Relaxed structures from a DFT study of Cl substituting for Sc at the coincidence interface of Al3Sc(111) with Ru(0001)

They can include metastable forms and reference structures, such as a clean host or a free molecule. Learned potentials proposed many of the starting structures, and made any amorphous part.

A periodic cell (Al54ClRu52Sc17), relaxed in r2SCAN with the first 25 atoms held:
124
Lattice="8.6688 5.0049 0 -8.6688 5.0049 0 0 0 22.5399" pbc="T T T"
Ru -1.45 5.388 18.533
Ru 0.716 7.213 18.533
Ru -1.947 8.177 18.533
Ru -0.723 2.644 18.589
Ru -3.371 3.463 18.593
Ru 3.981 3.914 18.589
Ru -5.94 4.21 18.589
Ru 1.167 4.574 18.629
Ru 6.015 5.798 18.593
Ru -3.961 6.318 18.629
Ru 3.344 6.512 18.593
Ru 0.113 9.886 18.629
Ru 1.996 1.921 18.665
Al 3.461 2.65 20.705
Al -2.259 2.723 20.696
Al 0.632 2.825 20.705
Al 4.818 5.204 20.696
Al -6.774 5.293 20.705
Al 3.428 7.845 20.696
Al -0.73 5.262 20.84
Al -2.417 7.616 20.84
Al 0.465 7.9 20.84
Sc -3.724 5.145 20.895
Sc 7.648 5.263 20.895
Sc 2.064 5.365 20.895
Al 0.553 1.094 0.634
Al 2 3.583 0.635
Al -5.235 6.09 0.637
Al -3.777 3.567 0.666
Sc -0.881 3.571 0.653
Sc 4.862 3.587 0.653
Al -2.317 6.082 0.673
Al 0.548 6.116 0.674
Al 3.456 6.11 0.667
Al 6.308 6.097 0.669
Al -0.914 8.579 0.674
Sc 2.005 8.616 0.653
Al -0.895 1.926 3.021
Sc 1.994 1.92 3.003
Al -5.236 4.422 3.021
Al -2.33 4.417 3.031
Al 0.55 4.42 3.018
Al 3.443 4.42 3.022
Al 6.316 4.418 3.032
Al -3.788 6.929 3.017
Sc -0.896 6.926 3.026
Al 1.995 6.939 3.033
Sc 4.884 6.926 3.021
Al 0.55 9.429 3.016
Al -2.339 2.762 5.393
Al 0.547 2.757 5.386
Al 3.439 2.756 5.386
Sc 1.985 5.248 5.385
Al -6.677 5.256 5.386
Sc -3.79 5.269 5.381
Al -0.902 5.251 5.384
Al 4.887 5.252 5.393
Sc 7.783 5.255 5.383
Al -2.345 7.768 5.384
Al 0.556 7.758 5.384
Al 3.432 7.757 5.394
Al 6.321 6.136 7.75
Al 0.513 1.111 7.767
Sc 4.918 3.546 7.752
Al -3.823 3.566 7.753
Sc -0.88 3.646 7.752
Al 2.029 3.606 7.766
Al -5.239 6.048 7.761
Al -2.372 6.068 7.77
Al 0.578 6.08 7.767
Al 3.475 6.073 7.754
Al -0.904 8.631 7.77
Sc 1.933 8.584 7.752
Sc 1.992 1.921 10.107
Sc -0.898 6.926 10.093
Al -2.625 4.501 10.216
Al 6.527 4.631 10.205
Al 2.064 6.647 10.214
Cl 4.88 6.925 10.164
Al -0.944 2.257 10.257
Al -5.505 4.215 10.265
Al 3.743 4.295 10.254
Al 0.597 4.428 10.263
Al -3.802 6.888 10.27
Al 0.511 9.473 10.267
Ru -1.122 1.032 12.342
Ru 0.838 3.029 12.347
Ru 2.79 5.059 12.349
Ru 0.235 5.805 12.336
Ru -2.427 6.503 12.342
Ru -0.488 8.456 12.342
Ru 3.536 2.361 12.351
Ru -1.738 3.801 12.386
Ru 5.496 4.202 12.381
Ru -4.348 4.659 12.35
Ru -7.058 5.364 12.351
Ru 2.234 7.75 12.39
Ru 4.886 6.923 12.466
Ru -0.669 2.633 14.448
Ru 3.952 3.866 14.448
Ru 1.292 4.58 14.448
Ru -1.332 5.368 14.435
Ru 6.007 5.735 14.449
Ru 0.67 7.316 14.435
Ru -2.016 8.08 14.434
Ru 0.041 9.985 14.448
Ru 1.995 1.918 14.461
Ru -3.317 3.48 14.453
Ru -5.962 4.254 14.45
Ru -4.015 6.198 14.45
Ru 3.3 6.542 14.453
Ru -1.081 1.106 16.519
Ru 3.534 2.335 16.526
Ru 0.867 3.044 16.527
Ru -1.785 3.825 16.515
Ru 5.537 4.243 16.516
Ru -4.431 4.668 16.522
Ru 2.828 4.989 16.52
Ru -7.084 5.386 16.527
Ru 0.195 5.75 16.482
Ru -2.456 6.571 16.481
Ru 4.887 6.924 16.502
Ru 2.236 7.702 16.515
Ru -0.42 8.455 16.482

A periodic cell (Al54ClRu52Sc17), relaxed in r2SCAN with the first 25 atoms held:
124
Lattice="8.6688 5.0049 0 -8.6688 5.0049 0 0 0 22.5399" pbc="T T T"
Ru -1.45 5.388 18.533
Ru 0.716 7.213 18.533
Ru -1.947 8.177 18.533
Ru -0.723 2.644 18.589
Ru -3.371 3.463 18.593
Ru 3.981 3.914 18.589
Ru -5.94 4.21 18.589
Ru 1.167 4.574 18.629
Ru 6.015 5.798 18.593
Ru -3.961 6.318 18.629
Ru 3.344 6.512 18.593
Ru 0.113 9.886 18.629
Ru 1.996 1.921 18.665
Al 3.461 2.65 20.705
Al -2.259 2.723 20.696
Al 0.632 2.825 20.705
Al 4.818 5.204 20.696
Al -6.774 5.293 20.705
Al 3.428 7.845 20.696
Al -0.73 5.262 20.84
Al -2.417 7.616 20.84
Al 0.465 7.9 20.84
Sc -3.724 5.145 20.895
Sc 7.648 5.263 20.895
Sc 2.064 5.365 20.895
Al 0.55 1.096 0.645
Al 1.998 3.586 0.646
Al -5.236 6.093 0.647
Al -3.779 3.57 0.671
Sc -0.885 3.574 0.661
Sc 4.861 3.59 0.66
Al -2.32 6.084 0.679
Al 0.549 6.118 0.677
Al 3.453 6.112 0.671
Al 6.307 6.099 0.672
Al -0.916 8.583 0.679
Sc 2.003 8.617 0.66
Al -0.897 1.931 3.035
Sc 1.99 1.925 3.028
Al -5.24 4.428 3.035
Al -2.336 4.423 3.039
Al 0.547 4.424 3.031
Al 3.439 4.423 3.036
Al 6.316 4.423 3.039
Al -3.792 6.933 3.032
Sc -0.898 6.93 3.03
Al 1.992 6.941 3.04
Sc 4.881 6.93 3.028
Al 0.548 9.435 3.031
Al -2.349 2.764 5.401
Al 0.547 2.764 5.416
Al 3.434 2.76 5.416
Al -6.684 5.264 5.415
Sc -3.796 5.263 5.404
Al -0.902 5.255 5.385
Sc 1.992 5.26 5.404
Al 4.881 5.266 5.4
Sc 7.768 5.27 5.405
Al -2.353 7.773 5.385
Al 0.554 7.77 5.384
Al 3.433 7.763 5.401
Al -2.388 6.097 7.748
Al 0.563 6.066 7.745
Al -0.886 8.64 7.747
Al 0.553 1.133 7.841
Al -3.835 3.602 7.769
Sc -0.942 3.645 7.759
Al 2.014 3.569 7.839
Sc 4.936 3.609 7.758
Al -5.277 6.091 7.838
Al 3.449 6.061 7.769
Al 6.342 6.137 7.769
Sc 1.963 8.547 7.76
Sc -0.901 6.933 10.031
Sc 4.871 6.941 10.128
Al -0.903 2.222 10.197
Al -5.504 4.277 10.207
Al 3.681 4.285 10.193
Al 0.497 4.442 10.18
Al -2.592 4.594 10.204
Al 6.577 4.565 10.193
Al 1.966 6.644 10.204
Al -3.743 6.982 10.186
Al 0.543 9.396 10.181
Cl 1.996 1.922 10.732
Ru -1.175 1.051 12.314
Ru 3.623 2.369 12.304
Ru 0.79 3.108 12.3
Ru -4.339 4.603 12.32
Ru 2.834 5.097 12.325
Ru -7.097 5.288 12.3
Ru 0.238 5.806 12.301
Ru -2.43 6.506 12.305
Ru -0.485 8.459 12.307
Ru -1.796 3.765 12.384
Ru 5.494 4.269 12.383
Ru 2.299 7.721 12.39
Ru 4.888 6.922 12.573
Ru -0.658 2.639 14.435
Ru 3.951 3.855 14.438
Ru -5.972 4.265 14.438
Ru 1.294 4.588 14.416
Ru -1.332 5.371 14.415
Ru -4.012 6.193 14.418
Ru 0.671 7.315 14.415
Ru -2.015 8.081 14.415
Ru 0.035 9.986 14.416
Ru 1.995 1.918 14.47
Ru -3.323 3.487 14.501
Ru 6.016 5.738 14.499
Ru 3.3 6.536 14.504
Ru -1.067 1.106 16.531
Ru 3.543 2.328 16.519
Ru 0.869 3.058 16.519
Ru -1.771 3.829 16.515
Ru 5.532 4.229 16.517
Ru -4.436 4.679 16.533
Ru 2.82 4.979 16.532
Ru -7.094 5.383 16.52
Ru 0.197 5.751 16.468
Ru -2.456 6.57 16.467
Ru 4.887 6.924 16.522
Ru 2.226 7.715 16.516
Ru -0.42 8.457 16.467

A periodic cell (Al54ClRu52Sc17), relaxed in r2SCAN with the first 25 atoms held:
124
Lattice="8.6688 5.0049 0 -8.6688 5.0049 0 0 0 22.5399" pbc="T T T"
Ru -1.45 5.388 18.533
Ru 0.716 7.213 18.533
Ru -1.947 8.177 18.533
Ru -0.723 2.644 18.589
Ru -3.371 3.463 18.593
Ru 3.981 3.914 18.589
Ru -5.94 4.21 18.589
Ru 1.167 4.574 18.629
Ru 6.015 5.798 18.593
Ru -3.961 6.318 18.629
Ru 3.344 6.512 18.593
Ru 0.113 9.886 18.629
Ru 1.996 1.921 18.665
Al 3.461 2.65 20.705
Al -2.259 2.723 20.696
Al 0.632 2.825 20.705
Al 4.818 5.204 20.696
Al -6.774 5.293 20.705
Al 3.428 7.845 20.696
Al -0.73 5.262 20.84
Al -2.417 7.616 20.84
Al 0.465 7.9 20.84
Sc -3.724 5.145 20.895
Sc 7.648 5.263 20.895
Sc 2.064 5.365 20.895
Al 0.581 1.114 0.621
Sc -0.854 3.589 0.64
Al 2.025 3.605 0.634
Sc 4.886 3.612 0.636
Al -5.215 6.115 0.622
Al 3.482 6.128 0.646
Sc 2.032 8.633 0.64
Al -3.749 3.585 0.654
Al -2.287 6.106 0.655
Al 0.569 6.136 0.663
Al 6.333 6.117 0.656
Al -0.889 8.602 0.672
Al -0.843 1.947 2.988
Sc 2.041 1.95 2.993
Al -5.203 4.448 2.989
Al -2.279 4.448 2.992
Al 0.592 4.45 3.004
Al 3.486 4.453 3
Al 6.362 4.451 3.017
Al -3.744 6.968 2.971
Sc -0.853 6.957 3.012
Al 2.033 6.958 3.003
Sc 4.925 6.952 2.991
Al 0.596 9.457 3.008
Al -2.245 2.829 5.302
Sc -3.73 5.339 5.283
Al -2.31 7.834 5.339
Al 3.47 7.805 5.323
Al 0.609 2.81 5.356
Al 3.511 2.811 5.361
Al -6.626 5.298 5.375
Al -0.827 5.323 5.377
Sc 2.07 5.287 5.365
Al 4.954 5.332 5.391
Sc 7.83 5.324 5.367
Al 0.63 7.807 5.375
Al -3.719 3.623 7.405
Al -0.886 8.576 7.616
Al 2.114 3.648 7.736
Sc 4.953 3.632 7.732
Sc -0.777 3.703 7.729
Al -5.126 6.085 7.716
Al 0.647 6.117 7.741
Al 0.565 1.131 7.762
Al -2.31 6.121 7.799
Al 3.585 6.161 7.775
Al 6.409 6.242 7.802
Sc 2.066 8.624 7.777
Sc 2.056 1.931 10
Cl -0.324 7.945 9.967
Sc -3.388 3.387 10.106
Al -0.712 2.626 10.345
Al 1.178 4.636 10.292
Al 5.933 5.557 10.321
Al -3.81 6.448 10.305
Al 0.076 0.093 10.383
Al 3.888 3.97 10.367
Al -1.328 5.372 10.357
Al 3.004 6.636 10.359
Al -5.99 4.282 10.487
Ru -1.161 1.092 12.318
Ru 2.803 5.008 12.348
Ru 4.833 6.872 12.294
Ru 3.535 2.3 12.353
Ru 0.86 3.04 12.358
Ru -1.799 3.809 12.384
Ru 5.516 4.173 12.377
Ru -4.43 4.649 12.357
Ru -7.117 5.383 12.402
Ru 0.183 5.745 12.395
Ru -2.441 6.525 12.401
Ru -0.475 8.38 12.401
Ru 2.186 7.707 12.453
Ru -0.685 2.65 14.448
Ru -3.36 3.442 14.439
Ru 3.967 3.851 14.444
Ru 5.973 5.749 14.436
Ru -2.02 8.089 14.445
Ru -0.009 9.986 14.441
Ru 1.986 1.917 14.469
Ru -5.982 4.241 14.467
Ru 1.289 4.575 14.452
Ru -1.366 5.352 14.459
Ru -4.024 6.173 14.464
Ru 3.316 6.526 14.457
Ru 0.655 7.286 14.462
Ru -1.1 1.114 16.514
Ru 3.527 2.328 16.531
Ru 0.862 3.043 16.532
Ru -1.81 3.814 16.517
Ru 5.535 4.247 16.52
Ru -4.437 4.651 16.526
Ru 2.831 4.98 16.521
Ru -7.101 5.385 16.528
Ru 0.185 5.733 16.495
Ru -2.465 6.571 16.491
Ru 4.881 6.918 16.506
Ru 2.236 7.69 16.521
Ru -0.423 8.454 16.494

A periodic cell (Al54ClRu52Sc17), relaxed in r2SCAN with the first 25 atoms held:
124
Lattice="8.6688 5.0049 0 -8.6688 5.0049 0 0 0 22.5399" pbc="T T T"
Ru -1.45 5.388 18.533
Ru 0.716 7.213 18.533
Ru -1.947 8.177 18.533
Ru -0.723 2.644 18.589
Ru -3.371 3.463 18.593
Ru 3.981 3.914 18.589
Ru -5.94 4.21 18.589
Ru 1.167 4.574 18.629
Ru 6.015 5.798 18.593
Ru -3.961 6.318 18.629
Ru 3.344 6.512 18.593
Ru 0.113 9.886 18.629
Ru 1.996 1.921 18.665
Al 3.461 2.65 20.705
Al -2.259 2.723 20.696
Al 0.632 2.825 20.705
Al 4.818 5.204 20.696
Al -6.774 5.293 20.705
Al 3.428 7.845 20.696
Al -0.73 5.262 20.84
Al -2.417 7.616 20.84
Al 0.465 7.9 20.84
Sc -3.724 5.145 20.895
Sc 7.648 5.263 20.895
Sc 2.064 5.365 20.895
Al 0.552 1.161 0.636
Al 1.998 3.646 0.643
Al -5.232 6.159 0.637
Al -3.778 3.637 0.678
Sc -0.882 3.638 0.656
Sc 4.862 3.66 0.653
Al -2.32 6.149 0.672
Al 0.547 6.184 0.67
Al 3.454 6.18 0.656
Al 6.312 6.165 0.661
Al -0.913 8.646 0.684
Sc 2.004 8.686 0.668
Al -0.888 2.031 3.024
Sc 1.995 2.029 3.008
Al -5.232 4.538 3.031
Al -2.333 4.534 3.025
Al 0.545 4.531 3.021
Al 3.438 4.535 3.017
Al 6.325 4.53 3.036
Al -3.787 7.05 3.015
Sc -0.894 7.04 3.029
Sc 4.889 7.034 2.999
Al 1.993 7.053 3.036
Al 0.547 9.544 3.051
Al -2.331 2.933 5.348
Al 0.541 2.905 5.389
Al 3.436 2.928 5.378
Al -0.898 5.42 5.394
Sc 1.97 5.407 5.373
Al 4.87 5.413 5.361
Sc 7.749 5.438 5.421
Sc -3.78 5.461 5.367
Al -2.326 7.94 5.387
Al 3.415 7.928 5.381
Al -6.674 5.383 5.482
Al 0.592 7.948 5.461
Al -3.789 3.817 7.566
Sc -0.946 3.804 7.748
Al 1.983 3.826 7.713
Sc 4.941 3.805 7.719
Al 3.391 6.192 7.671
Al 0.533 1.274 7.792
Al -2.398 6.302 7.761
Al 0.553 6.314 7.784
Al -5.28 6.361 7.764
Al 6.251 6.359 7.774
Al -0.799 8.844 7.797
Cl -6.034 3.653 8.62
Sc -4.088 2.381 10.029
Sc 1.896 2.367 10.08
Sc -0.986 7.173 10.081
Al -1.087 2.289 10.218
Al 3.718 4.601 10.153
Al -2.651 4.808 10.218
Al 6.369 4.874 10.184
Al -3.807 7.256 10.205
Al 0.133 4.514 10.287
Al -8.337 4.827 10.3
Al 1.807 6.47 10.345
Al -5.504 5.041 10.39
Ru -1.123 1.011 12.321
Ru 3.538 2.286 12.344
Ru -1.799 3.736 12.341
Ru -2.47 6.459 12.309
Ru -0.417 8.428 12.346
Ru 0.801 3.046 12.358
Ru 5.523 4.098 12.36
Ru -4.357 4.492 12.395
Ru 2.792 4.976 12.367
Ru -7.066 5.362 12.353
Ru 0.218 5.778 12.384
Ru 4.9 6.801 12.432
Ru 2.293 7.695 12.38
Ru -0.681 2.615 14.45
Ru 3.966 3.82 14.443
Ru -1.362 5.33 14.426
Ru -4.015 6.148 14.438
Ru 0.689 7.294 14.441
Ru -1.989 8.037 14.416
Ru 1.988 1.904 14.451
Ru -3.319 3.394 14.476
Ru -5.981 4.217 14.459
Ru 1.295 4.55 14.454
Ru 6.013 5.695 14.462
Ru 3.319 6.506 14.459
Ru 0.033 9.969 14.453
Ru -1.079 1.094 16.521
Ru 3.534 2.308 16.522
Ru 0.867 3.03 16.529
Ru -1.788 3.808 16.517
Ru 5.545 4.212 16.513
Ru -4.432 4.639 16.515
Ru 2.834 4.967 16.52
Ru -7.085 5.377 16.525
Ru 0.187 5.733 16.48
Ru -2.457 6.552 16.475
Ru 4.888 6.889 16.511
Ru 2.24 7.684 16.518
Ru -0.416 8.438 16.483

A slab (Al54ClRu52Sc17), relaxed in r2SCAN with the first 25 atoms held:
124
Lattice="8.6688 5.0049 0 -8.6688 5.0049 0 0 0 33.41" pbc="T T F"
Ru -1.451 5.388 12.631
Ru 0.715 7.212 12.631
Ru -1.948 8.176 12.631
Ru -0.724 2.643 12.686
Ru -3.372 3.462 12.69
Ru 3.98 3.913 12.686
Ru -5.941 4.21 12.686
Ru 1.166 4.573 12.726
Ru 6.014 5.797 12.69
Ru -3.962 6.317 12.726
Ru 3.343 6.512 12.69
Ru 0.112 9.886 12.726
Ru 1.995 1.92 12.762
Al 3.46 2.649 14.802
Al -2.259 2.723 14.794
Al 0.631 2.825 14.802
Al 4.817 5.203 14.794
Al -6.775 5.292 14.802
Al 3.427 7.845 14.794
Al -0.731 5.261 14.937
Al -2.418 7.616 14.937
Al 0.465 7.899 14.937
Sc -3.725 5.145 14.993
Sc 7.647 5.262 14.993
Sc 2.063 5.365 14.993
Ru -1.111 1.146 6.503
Ru 3.548 2.309 6.502
Ru 0.882 3.063 6.501
Ru -1.789 3.835 6.504
Ru 5.547 4.231 6.504
Ru -4.45 4.615 6.504
Ru 2.883 4.992 6.504
Ru -7.11 5.383 6.501
Ru 0.206 5.763 6.5
Ru -2.447 6.548 6.5
Ru 4.885 6.921 6.505
Ru 2.225 7.691 6.505
Ru -0.44 8.453 6.5
Ru 1.996 1.917 8.514
Ru -0.673 2.674 8.518
Ru -3.346 3.463 8.523
Ru 3.986 3.85 8.519
Ru -5.995 4.233 8.517
Ru 1.317 4.597 8.515
Ru -1.354 5.377 8.508
Ru 6.005 5.769 8.523
Ru -4.012 6.169 8.516
Ru 3.327 6.527 8.523
Ru 0.674 7.295 8.507
Ru -2.001 8.094 8.507
Ru 0.014 9.999 8.514
Ru -1.085 1.122 10.612
Ru 3.532 2.323 10.617
Ru 0.874 3.05 10.616
Ru -1.797 3.832 10.609
Ru 5.547 4.247 10.61
Ru -4.445 4.656 10.614
Ru 2.841 4.984 10.613
Ru -7.094 5.39 10.616
Ru 0.192 5.745 10.581
Ru -2.46 6.573 10.581
Ru 4.883 6.925 10.595
Ru 2.233 7.689 10.608
Ru -0.419 8.456 10.58
Al 0.551 1.097 17.287
Al -3.779 3.569 17.305
Sc -0.882 3.575 17.295
Al 1.999 3.583 17.287
Sc 4.86 3.59 17.296
Al -5.237 6.095 17.287
Al -2.321 6.084 17.317
Al 0.549 6.118 17.316
Al 3.454 6.112 17.307
Al 6.306 6.101 17.306
Al -0.916 8.582 17.315
Sc 2.004 8.617 17.296
Al -0.896 1.932 19.665
Sc 1.993 1.925 19.668
Al -5.234 4.428 19.669
Al -2.333 4.427 19.678
Al 0.552 4.429 19.665
Al 3.439 4.425 19.672
Al 6.317 4.423 19.671
Al -3.788 6.933 19.671
Sc -0.896 6.933 19.665
Al 1.995 6.941 19.68
Sc 4.884 6.932 19.657
Al 0.547 9.435 19.663
Al -2.342 2.763 22.021
Al 0.537 2.762 22.039
Sc 1.995 5.249 22.05
Al -6.684 5.257 22.042
Sc -3.802 5.278 22.047
Al -0.895 5.267 22.026
Al 4.88 5.258 22.024
Sc 7.773 5.27 22.026
Al -2.351 7.771 22.023
Al 0.545 7.768 22.023
Al 3.441 7.77 22.024
Al 3.433 2.761 22.054
Al -3.797 3.625 24.398
Sc -0.925 3.616 24.358
Sc 4.898 3.612 24.379
Al -2.354 6.111 24.384
Al 0.559 6.086 24.401
Al 3.439 6.092 24.382
Al 6.364 6.098 24.405
Al -0.886 8.644 24.404
Sc 1.993 8.573 24.36
Al 0.566 1.11 24.504
Al 1.991 3.57 24.575
Al -5.26 6.119 24.574
Al -5.155 4.368 26.72
Al 0.51 4.545 26.728
Sc 4.893 6.93 26.686
Sc -0.906 6.964 26.689
Al -0.916 1.874 26.757
Al 3.4 4.514 26.82
Al 6.364 4.463 26.814
Al -3.749 6.873 26.818
Al 0.48 9.458 26.758
Al -2.367 4.473 26.887
Al 2.006 6.912 26.892
Cl 3.407 2.764 28.404

A slab (Al54ClRu52Sc17), relaxed in r2SCAN with the first 25 atoms held:
124
Lattice="8.6688 5.0049 0 -8.6688 5.0049 0 0 0 33.41" pbc="T T F"
Ru -1.451 5.388 12.631
Ru 0.715 7.212 12.631
Ru -1.948 8.176 12.631
Ru -0.724 2.643 12.686
Ru -3.372 3.462 12.69
Ru 3.98 3.913 12.686
Ru -5.941 4.21 12.686
Ru 1.166 4.573 12.726
Ru 6.014 5.797 12.69
Ru -3.962 6.317 12.726
Ru 3.343 6.512 12.69
Ru 0.112 9.886 12.726
Ru 1.995 1.92 12.762
Al 3.46 2.649 14.802
Al -2.259 2.723 14.794
Al 0.631 2.825 14.802
Al 4.817 5.203 14.794
Al -6.775 5.292 14.802
Al 3.427 7.845 14.794
Al -0.731 5.261 14.937
Al -2.418 7.616 14.937
Al 0.465 7.899 14.937
Sc -3.725 5.145 14.993
Sc 7.647 5.262 14.993
Sc 2.063 5.365 14.993
Ru -1.111 1.146 6.503
Ru 3.547 2.308 6.502
Ru 0.882 3.063 6.501
Ru -1.789 3.835 6.504
Ru 5.547 4.231 6.504
Ru -4.45 4.615 6.504
Ru 2.883 4.991 6.504
Ru -7.11 5.382 6.501
Ru 0.206 5.763 6.5
Ru -2.447 6.547 6.5
Ru 4.885 6.921 6.505
Ru 2.225 7.691 6.505
Ru -0.44 8.453 6.5
Ru 1.996 1.917 8.514
Ru -0.673 2.674 8.518
Ru -3.346 3.463 8.523
Ru 3.986 3.849 8.519
Ru -5.994 4.233 8.517
Ru 1.317 4.597 8.515
Ru -1.354 5.377 8.508
Ru 6.005 5.769 8.523
Ru -4.012 6.169 8.516
Ru 3.327 6.527 8.523
Ru 0.674 7.295 8.507
Ru -2.001 8.094 8.507
Ru 0.013 9.999 8.514
Ru -1.085 1.122 10.613
Ru 3.532 2.323 10.616
Ru 0.874 3.05 10.616
Ru -1.798 3.832 10.609
Ru 5.547 4.247 10.609
Ru -4.445 4.656 10.614
Ru 2.841 4.984 10.613
Ru -7.094 5.389 10.617
Ru 0.193 5.745 10.581
Ru -2.46 6.573 10.581
Ru 4.884 6.925 10.595
Ru 2.233 7.689 10.608
Ru -0.419 8.455 10.58
Al 0.55 1.098 17.283
Al -3.779 3.569 17.311
Sc -0.881 3.573 17.295
Al 1.999 3.587 17.282
Sc 4.86 3.588 17.295
Al -5.238 6.095 17.28
Al -2.321 6.082 17.317
Al 0.548 6.119 17.316
Al 3.453 6.114 17.311
Al 6.303 6.101 17.31
Al -0.917 8.584 17.319
Sc 2.001 8.62 17.295
Al -0.897 1.929 19.668
Sc 1.994 1.927 19.65
Al -5.234 4.429 19.668
Al -2.331 4.421 19.679
Al 0.549 4.428 19.663
Al 3.44 4.426 19.669
Al 6.315 4.422 19.678
Al -3.787 6.929 19.663
Sc -0.897 6.929 19.667
Al 1.991 6.942 19.677
Sc 4.879 6.931 19.675
Al 0.546 9.434 19.668
Al -2.346 2.762 22.05
Al 0.535 2.762 22.015
Al 3.434 2.768 22.025
Al -6.674 5.27 22.027
Sc -3.787 5.26 22.04
Al -0.904 5.26 22.029
Sc 1.995 5.264 22.039
Sc 7.762 5.271 22.042
Al -2.349 7.775 22.018
Al 0.544 7.761 22.027
Al 3.422 7.776 22.039
Al 4.877 5.267 22.052
Al 0.537 1.084 24.388
Sc -0.907 3.597 24.372
Al 1.976 3.609 24.401
Sc 4.874 3.603 24.372
Al -5.2 6.083 24.42
Al -2.361 6.106 24.405
Al 0.578 6.08 24.421
Al -0.896 8.618 24.385
Sc 1.973 8.613 24.357
Al -3.797 3.564 24.542
Al 3.459 6.126 24.543
Al 6.317 6.102 24.516
Sc 1.984 1.929 26.701
Al 3.279 4.421 26.727
Al -2.407 4.575 26.729
Sc -0.899 6.95 26.702
Al -0.81 1.916 26.795
Al 6.383 4.37 26.794
Al -5.2 4.519 26.773
Al 1.937 6.867 26.769
Al 0.544 9.444 26.829
Al 0.511 4.419 26.913
Al -3.789 6.978 26.911
Cl 6.155 6.205 28.28

A slab (Al54ClRu52Sc17), relaxed in r2SCAN with the first 25 atoms held:
124
Lattice="8.6688 5.0049 0 -8.6688 5.0049 0 0 0 33.41" pbc="T T F"
Ru -1.451 5.388 12.631
Ru 0.715 7.212 12.631
Ru -1.948 8.176 12.631
Ru -0.724 2.643 12.686
Ru -3.372 3.462 12.69
Ru 3.98 3.913 12.686
Ru -5.941 4.21 12.686
Ru 1.166 4.573 12.726
Ru 6.014 5.797 12.69
Ru -3.962 6.317 12.726
Ru 3.343 6.512 12.69
Ru 0.112 9.886 12.726
Ru 1.995 1.92 12.762
Al 3.46 2.649 14.802
Al -2.259 2.723 14.794
Al 0.631 2.825 14.802
Al 4.817 5.203 14.794
Al -6.775 5.292 14.802
Al 3.427 7.845 14.794
Al -0.731 5.261 14.937
Al -2.418 7.616 14.937
Al 0.465 7.899 14.937
Sc -3.725 5.145 14.993
Sc 7.647 5.262 14.993
Sc 2.063 5.365 14.993
Cl 4.429 5.384 4.584
Ru -1.057 1.165 6.505
Ru 3.532 2.255 6.506
Ru 0.863 3.045 6.503
Ru -1.772 3.855 6.506
Ru 5.516 4.241 6.501
Ru -4.453 4.644 6.505
Ru 2.911 5.011 6.497
Ru -7.109 5.379 6.504
Ru 0.178 5.769 6.499
Ru -2.435 6.521 6.5
Ru 4.895 6.89 6.495
Ru 2.183 7.737 6.506
Ru -0.405 8.447 6.5
Ru 1.997 1.921 8.521
Ru -0.668 2.674 8.518
Ru -3.342 3.473 8.517
Ru 3.979 3.836 8.524
Ru -5.988 4.232 8.522
Ru 1.309 4.598 8.506
Ru -1.353 5.38 8.51
Ru 6.023 5.772 8.526
Ru -4.012 6.167 8.518
Ru 3.322 6.54 8.525
Ru 0.673 7.296 8.508
Ru -1.993 8.086 8.5
Ru 0.01 9.998 8.52
Ru -1.084 1.123 10.615
Ru 3.535 2.324 10.618
Ru 0.875 3.055 10.619
Ru -1.796 3.828 10.611
Ru 5.551 4.245 10.601
Ru -4.441 4.654 10.619
Ru 2.839 4.984 10.605
Ru -7.093 5.389 10.619
Ru 0.196 5.747 10.584
Ru -2.462 6.576 10.584
Ru 4.886 6.928 10.588
Ru 2.233 7.689 10.609
Ru -0.42 8.454 10.583
Al 0.551 1.098 17.282
Al -3.779 3.568 17.31
Sc -0.882 3.574 17.295
Al 1.999 3.586 17.283
Sc 4.859 3.589 17.294
Al -5.237 6.094 17.284
Al -2.32 6.083 17.318
Al 0.548 6.118 17.318
Al 3.453 6.114 17.311
Al 6.305 6.1 17.311
Al -0.917 8.583 17.319
Sc 2.002 8.62 17.294
Al -0.897 1.93 19.671
Sc 1.991 1.926 19.653
Al -5.235 4.427 19.671
Al -2.334 4.423 19.679
Al 0.549 4.43 19.666
Al 3.437 4.427 19.67
Al 6.314 4.422 19.68
Al -3.788 6.929 19.666
Sc -0.898 6.931 19.668
Al 1.992 6.944 19.68
Sc 4.881 6.931 19.666
Al 0.544 9.435 19.666
Al -2.344 2.761 22.04
Al 0.541 2.759 22.024
Al 3.433 2.767 22.023
Al -6.675 5.263 22.025
Sc -3.791 5.259 22.049
Al -0.904 5.262 22.028
Sc 1.996 5.269 22.048
Al 4.878 5.266 22.041
Sc 7.763 5.271 22.047
Al -2.344 7.773 22.025
Al 0.55 7.766 22.024
Al 3.436 7.768 22.039
Al 0.514 1.087 24.427
Sc -0.891 3.605 24.352
Al 1.992 3.629 24.422
Sc 4.876 3.585 24.351
Al -5.217 6.085 24.425
Al -2.369 6.082 24.425
Al 0.569 6.094 24.425
Al -0.909 8.636 24.422
Sc 1.977 8.612 24.352
Al -3.79 3.569 24.543
Al 3.458 6.117 24.543
Al 6.295 6.115 24.538
Sc 1.984 1.938 26.718
Sc -0.905 6.943 26.716
Al -0.867 1.86 26.777
Al 3.341 4.439 26.777
Al 6.405 4.444 26.774
Al -5.196 4.512 26.78
Al -2.39 4.51 26.779
Al 1.943 6.866 26.777
Al 0.527 4.435 26.888
Al -3.793 6.955 26.885
Al 0.55 9.439 26.886
